Relaxed crystal structures

Zn5TeSe4 (P3m1), relaxed in r2SCAN+rVV10:
{"group": "P3m1", "cell": {"a": 4.045, "c": 33.246}, "sites": [["Zn", "1a", 0, 0, 0], ["Se", "1b", "1/3", "2/3", 0.0238], ["Zn", "1b", "1/3", "2/3", 0.0975], ["Se", "1a", 0, 0, 0.1213], ["Zn", "1a", 0, 0, 0.195], ["Se", "1b", "1/3", "2/3", 0.2188], ["Zn", "1b", "1/3", "2/3", 0.2925], ["Se", "1a", 0, 0, 0.3163], ["Zn", "1a", 0, 0, 0.39], ["Se", "1b", "1/3", "2/3", 0.4138], ["Zn", "1b", "1/3", "2/3", 0.4875], ["Se", "1a", 0, 0, 0.5113], ["Zn", "1a", 0, 0, 0.585], ["Se", "1b", "1/3", "2/3", 0.6087], ["Zn", "1b", "1/3", "2/3", 0.6819], ["Te", "1a", 0, 0, 0.7134], ["Zn", "1a", 0, 0, 0.7925], ["Se", "1b", "1/3", "2/3", 0.8162], ["Zn", "1b", "1/3", "2/3", 0.8894], ["Te", "1a", 0, 0, 0.921]]}

Rb3TeSe2 (P-62m), relaxed in r2SCAN+rVV10:
{"group": "P-62m", "cell": {"a": 9.498, "c": 6.314}, "sites": [["Rb", "3f", 0.3324, 0, 0], ["Rb", "3g", 0.6367, 0, 0.5], ["Te", "2e", 0, 0, 0.2798], ["Se", "4h", "1/3", "2/3", 0.1923]]}
